Relaxed point defects in MgK2O2 (Ibam)

Each is one defect in a periodic cell, named by the atoms that it adds and removes. Nearby atoms may have rearranged, and its site needn't be the most stable one. Unless it was free, the lattice is the bulk crystal's, which may come from another functional.

Mg in place of one O atom (K20Mg11O19, charge +3, atomic moments summing to 0.4 μB), loosely relaxed in r2SCAN:
50
Lattice="2.9867 -5.2076 8.1197 2.9867 5.2076 8.1197 -8.96 -5.2076 2.7066" pbc="T T T"
Mg -0.08 -0.114 1.519
K -2.215 -1.678 2.904
K -5.269 -3.2 3.274
Mg -0.028 0.028 4.129
K -0.791 -3.739 5.299
O -1.065 -1.057 5.388
O -7.902 -6.18 5.506
O -3.963 -4.029 5.458
K -3.755 -1.392 5.459
O 0.934 1.059 5.53
K -6.734 -3.616 5.823
Mg -3.02 -5.2 6.757
Mg -0.14 -0.018 6.785
K -1.959 -2.082 7.692
K -6.916 -6.843 8.102
O -4.251 -5.956 8.126
O -1.767 -4.484 8.092
K 0.798 -3.704 8.088
K 2.133 1.539 8.148
O 2.224 4.212 8.09
O 0.875 -1.031 8.151
O -1.382 0.835 8.154
K -5.161 -3.445 8.318
O -4.377 -0.615 8.279
Mg -2.772 0.014 9.231
Mg -2.986 -5.229 9.467
Mg -0.099 0.004 9.477
K -5.37 -6.694 10.705
K -0.824 -3.464 10.745
O -1.576 -0.639 10.679
O -1.809 -6.032 10.835
O -4.161 -4.355 10.824
O 1.9 -4.218 10.837
K 2.283 -1.591 10.812
O 1.001 0.902 10.792
K 3.757 1.547 10.855
K -3.928 -1.917 11.202
Mg -2.986 -5.181 12.175
Mg -0.158 0.071 12.151
K 0.74 -3.659 13.309
O 0.791 -1.084 13.428
O -2.035 -4.037 13.481
O -3.872 -6.258 13.609
K 3.559 -1.537 13.596
K -2.283 -1.395 13.587
O 4.962 0.894 13.571
Mg -2.902 -5.109 14.873
K -0.818 -3.117 15.692
K 2.294 -1.708 16.434
Mg -2.871 -5.221 17.533

Mg in place of one O atom (K20Mg11O19, charge -1, atomic moments summing to 0.5 μB), loosely relaxed in r2SCAN:
50
Lattice="2.9867 -5.2076 8.1197 2.9867 5.2076 8.1197 -8.96 -5.2076 2.7066" pbc="T T T"
Mg -0.019 -0.06 1.428
K -4.887 -3.618 2.69
K -2.23 -1.749 2.795
Mg 0.003 -0.092 4.089
O -3.835 -4.146 5.237
K -3.745 -1.572 5.447
O -1.158 -1.023 5.392
O 0.965 0.991 5.444
O -7.836 -6.202 5.469
K -0.696 -3.568 5.516
K -6.515 -3.538 5.682
Mg -2.916 -5.133 6.667
Mg -0.145 -0.052 6.737
O -4.072 -6.152 7.81
O -4.995 -1.173 7.926
O 0.802 -1.158 8.009
K 1.7 1.847 7.981
O -1.934 -4.303 8.135
K 0.766 -3.707 8.134
O 1.933 4.287 8.081
K -2.32 -1.684 8.21
O -1.035 0.994 8.153
K -6.611 -6.844 8.362
K -5.17 -3.712 8.369
K 3.091 -0.385 8.907
Mg -3.117 -5.519 9.441
Mg -0.033 -0.157 9.435
Mg -4.758 -8.335 10.732
O -3.941 -4.241 10.738
K -0.925 -3.726 10.656
O 1.199 0.822 10.651
O -1.771 -6.22 10.785
O 1.734 -4.506 10.908
O -0.95 -1.108 10.873
K 2.164 -2.011 10.963
K 3.816 1.671 10.964
K -3.588 -1.737 11.07
Mg -2.979 -5.339 12.102
Mg 0.176 -0.065 12.111
K 0.711 -3.632 13.272
O -1.934 -4.251 13.441
K 3.791 -1.541 13.442
O 1.192 -0.995 13.513
O 4.945 0.942 13.528
O -4.127 -6.112 13.558
K -2.15 -1.567 13.592
Mg -2.984 -5.187 14.826
K -0.626 -3.559 15.887
K 2.164 -1.555 16.181
Mg -2.883 -5.352 17.493

Mg in place of one K atom (K19Mg11O20, charge +1), relaxed in r2SCAN:
50
Lattice="2.9867 -5.2076 8.1197 2.9867 5.2076 8.1197 -8.96 -5.2076 2.7066" pbc="T T T"
Mg -0.119 0.262 1.343
K -2.168 -1.654 2.646
K -5.203 -3.675 2.7
Mg 0.037 -0.027 4.027
O -7.906 -6.091 5.201
K -0.759 -3.652 5.348
O 1.164 0.975 5.332
O -4.022 -4.227 5.362
K -6.661 -3.68 5.42
K -3.625 -1.612 5.365
O -0.906 -1.042 5.456
Mg 0.19 -0.005 6.735
Mg -3.04 -5.184 6.791
K -6.728 -6.83 7.899
O -4.152 -6.257 8.039
K -5.174 -3.5 8.066
K 0.576 -3.479 8.146
K -2.184 -1.511 8.145
O 1.416 -0.937 8.099
O -0.814 0.978 8.117
O 1.946 4.449 8.073
K 2.165 1.77 8.154
O -2.175 -4.183 8.289
O -4.778 -0.715 8.342
Mg -3.154 -5.434 9.507
Mg 0.173 -0.037 9.486
Mg -5.624 -6.672 10.749
O -1.915 -6.294 10.797
K -3.904 -1.732 10.809
O -1.004 -1.019 10.769
K 3.84 1.52 10.829
O -5.389 -8.672 10.867
O -4.519 -5.015 10.922
O 1.802 -4.255 10.94
K -0.862 -3.726 10.875
O 1.191 0.918 10.864
K 2.362 -1.694 10.952
Mg -3.066 -5.537 12.226
Mg 0.056 -0.045 12.179
O -1.985 -4.296 13.403
K -2.148 -1.649 13.441
O 4.864 1.038 13.408
K 0.865 -3.627 13.462
K 3.859 -1.581 13.596
O 1.073 -0.988 13.616
O -3.925 -6.378 13.765
Mg -2.89 -5.194 14.931
K -0.567 -3.539 16.133
K 2.23 -1.528 16.217
Mg -3.045 -4.856 17.598

One O vacancy (K48Mg24O47, charge +2), relaxed in r2SCAN:
119
Lattice="8.96 -5.2076 -8.1197 -8.96 -5.2076 -8.1197 5.9733 10.4153 -5.4131" pbc="T T T"
Mg 5.766 -0.213 -20.055
O 4.868 0.961 -18.888
K 8.344 1.664 -18.653
K 3.558 -1.682 -18.629
Mg 3.016 -5.192 -17.594
Mg 6.009 0.044 -17.504
O 1.917 -4.2 -16.264
K 0.706 -6.593 -16.23
K 5.227 -3.596 -16.202
O 4.928 -0.974 -16.223
O 1.068 0.992 -16.23
O 7.078 0.99 -16.184
K 3.732 1.597 -16.165
K 2.16 -1.586 -16.006
K 9.755 1.578 -16.019
Mg 2.975 -5.169 -14.896
Mg -0.022 0.043 -14.876
Mg 5.988 -0.003 -14.839
O 1.888 -6.2 -13.6
K -2.202 -1.609 -13.556
O -1.912 -4.231 -13.522
O 4.035 -4.226 -13.527
K 0.745 -3.592 -13.483
K 6.726 -3.587 -13.549
O 1.057 -0.96 -13.537
O 7.053 -0.984 -13.494
O -1.094 1 -13.515
O 4.904 0.978 -13.51
O 10.882 0.986 -13.513
K 2.234 1.616 -13.481
K -0.721 3.517 -13.517
K 5.2 3.605 -13.465
K 11.22 3.602 -13.484
O 7.868 4.243 -13.527
O 1.868 4.267 -13.498
O 14.032 4.312 -13.521
K -0.778 -6.806 -13.413
K 3.773 -1.597 -13.44
K 8.162 1.632 -13.441
Mg -2.995 -5.189 -12.163
Mg 2.952 -5.241 -12.199
Mg -0.002 0.011 -12.177
Mg 5.97 0.004 -12.152
Mg 2.988 5.221 -12.153
Mg 8.951 5.218 -12.181
K -5.166 -6.814 -10.856
O 7.844 -4.249 -10.86
K 5.135 -3.61 -10.877
K -3.718 -1.577 -10.893
K 8.174 -1.599 -10.896
K 5.222 6.812 -10.906
O -1.937 -6.204 -10.815
O 4.002 -6.23 -10.845
O -4.042 -4.207 -10.789
O 1.901 -4.245 -10.841
K -0.786 -3.603 -10.813
K 2.19 -1.614 -10.812
O -1.061 -0.965 -10.821
O 4.909 -0.992 -10.803
O 10.871 -0.99 -10.777
O -4.888 0.994 -10.834
O 1.079 1.002 -10.84
O 7.047 0.98 -10.806
K -2.195 1.609 -10.773
K 3.788 1.607 -10.814
K 9.697 1.598 -10.782
K 0.837 3.616 -10.779
K 6.753 3.619 -10.818
O 4.052 4.24 -10.803
O 10.007 4.224 -10.827
O -1.831 4.321 -10.82
O 7.903 6.212 -10.819
O 1.966 6.251 -10.796
K 11.146 6.829 -10.767
K 0.742 -6.801 -10.713
Mg -2.983 -5.229 -9.456
Mg 2.974 -5.222 -9.479
Mg 0.022 0.023 -9.486
Mg 5.99 -0.01 -9.458
Mg 8.961 5.212 -9.466
Mg 3.008 5.244 -9.443
K -5.02 -3.521 -8.173
K -2.139 -1.591 -8.219
K 2.223 1.621 -8.176
K 5.212 3.61 -8.154
K 6.742 6.817 -8.191
O -1.941 -4.215 -8.108
O 4.061 -4.243 -8.137
K 0.777 -3.597 -8.15
K 6.611 -3.567 -8.126
K 3.744 -1.594 -8.148
O 1.079 -0.966 -8.135
O 7.073 -1.003 -8.112
O -4.886 -0.948 -8.113
O -1.063 0.999 -8.136
O 4.936 0.97 -8.101
K 8.149 1.669 -8.096
K -0.741 3.6 -8.091
O 1.939 4.245 -8.1
O 7.873 4.264 -8.105
O 4.086 6.205 -8.068
Mg 0.016 0.022 -6.795
Mg 6.004 -0.031 -6.754
Mg 3.015 5.198 -6.735
K -3.76 -1.551 -5.619
K 3.833 1.614 -5.604
K 2.249 -1.598 -5.468
K 0.774 3.633 -5.451
O -1.047 -0.96 -5.421
O 4.91 -0.977 -5.4
O 1.101 1.009 -5.444
O 4.054 4.217 -5.367
K 5.211 6.756 -5.398
Mg 0.031 0.044 -4.13
Mg 2.971 5.21 -4.036
K -2.427 -1.69 -2.991
K 2.354 1.651 -2.997
O 1.145 -0.886 -2.699
Mg -0.215 -0.22 -1.579

One K vacancy (K47Mg24O48, charge -1), relaxed in r2SCAN:
119
Lattice="8.96 -5.2076 -8.1197 -8.96 -5.2076 -8.1197 5.9733 10.4153 -5.4131" pbc="T T T"
Mg 5.956 0.012 -20.317
O 4.897 0.992 -18.961
K 8.177 1.605 -19.019
K 3.741 -1.591 -18.927
Mg 3.005 -5.267 -17.566
Mg 5.981 -0.003 -17.608
O 1.858 -4.311 -16.253
O 4.852 -0.942 -16.27
O 1.081 0.967 -16.252
O 7.039 0.982 -16.253
K 3.762 1.618 -16.331
K 9.712 1.648 -16.299
K 5.193 -3.584 -16.158
K 2.208 -1.676 -16.231
Mg 2.932 -5.281 -14.892
Mg 0.022 -0.005 -14.885
Mg 5.923 0.03 -14.908
K -0.495 -6.829 -14.099
O -1.883 -4.291 -13.556
O 4.024 -4.188 -13.565
O 6.959 -1.015 -13.619
K 8.171 1.578 -13.574
K 5.24 3.629 -13.603
K 0.799 -3.622 -13.54
K 6.726 -3.599 -13.453
K -2.177 -1.642 -13.539
K 3.766 -1.563 -13.51
O 1.08 -0.979 -13.523
O 10.846 0.92 -13.498
O -1.051 0.988 -13.548
O 4.94 1.012 -13.496
K 2.259 1.634 -13.55
K 11.167 3.547 -13.53
K -0.76 3.616 -13.486
O 7.912 4.205 -13.526
O 13.852 4.222 -13.549
O 1.874 4.27 -13.53
O 2.009 -6.219 -13.425
Mg -2.951 -5.247 -12.184
Mg 6.032 -0.065 -12.163
Mg 0.009 0.024 -12.18
Mg 2.97 5.225 -12.183
Mg 8.96 5.181 -12.162
Mg 3.051 -5.162 -12.148
K 0.692 -6.798 -11.02
O -1.928 4.236 -10.862
K -5.203 -6.813 -10.82
O -1.947 -6.195 -10.77
O 4.142 -6.125 -10.792
O -4.022 -4.199 -10.847
O 1.923 -4.226 -10.8
O 7.954 -4.166 -10.819
K -0.769 -3.613 -10.833
K 5.299 -3.511 -10.767
K -3.738 -1.583 -10.815
K 2.197 -1.601 -10.841
O -1.054 -0.975 -10.833
O 4.82 -0.945 -10.849
O 7.103 0.9 -10.797
O -4.899 1.003 -10.8
O 1.074 0.995 -10.822
K 9.75 1.515 -10.836
K -2.235 1.623 -10.754
K 3.773 1.611 -10.83
K 6.733 3.527 -10.844
O 10.025 4.184 -10.821
O 4.069 4.258 -10.839
O 1.916 6.215 -10.825
O 7.879 6.15 -10.806
K 5.208 6.818 -10.849
K 11.166 6.854 -10.841
K 0.737 3.619 -10.733
Mg -3.012 -5.176 -9.462
Mg 2.999 -5.209 -9.459
K 8.958 -1.82 -9.472
Mg 5.959 -0.059 -9.488
Mg 0.007 0.009 -9.47
Mg 3.003 5.235 -9.48
Mg 8.969 5.168 -9.467
O 1.932 4.233 -8.17
O -7.939 -4.183 -8.137
O -1.915 -4.216 -8.117
O 4.04 -4.222 -8.082
K 6.686 -3.694 -8.087
K 0.78 -3.616 -8.133
K -5.278 -3.516 -8.124
K -2.193 -1.593 -8.114
K 3.737 -1.591 -8.138
O 6.842 -1.088 -8.074
O 1.054 -0.984 -8.109
O -4.815 -0.945 -8.084
O -1.066 0.993 -8.124
O 4.898 1.009 -8.135
K 8.165 1.515 -8.128
K 2.219 1.628 -8.086
K 5.216 3.632 -8.111
O 7.919 4.186 -8.1
O 4.037 6.212 -8.104
K 6.742 6.784 -8.132
K -0.686 3.622 -7.902
Mg -0.003 0.023 -6.761
Mg 2.943 5.18 -6.761
Mg 5.895 -0.009 -6.748
O 4.146 4.276 -5.454
K -3.757 -1.568 -5.43
K 2.191 -1.613 -5.418
O -1.066 -0.961 -5.4
O 4.812 -0.939 -5.37
O 1.077 0.993 -5.411
K 3.729 1.667 -5.376
K 5.249 6.808 -5.423
K 0.497 3.579 -4.835
Mg 0.012 0.021 -4.055
Mg 3.062 5.195 -4.07
K -2.194 -1.585 -2.717
O 1.064 -1.001 -2.708
K 2.282 1.513 -2.701
O 2.12 4.116 -2.743
Mg 0.001 -0.004 -1.359
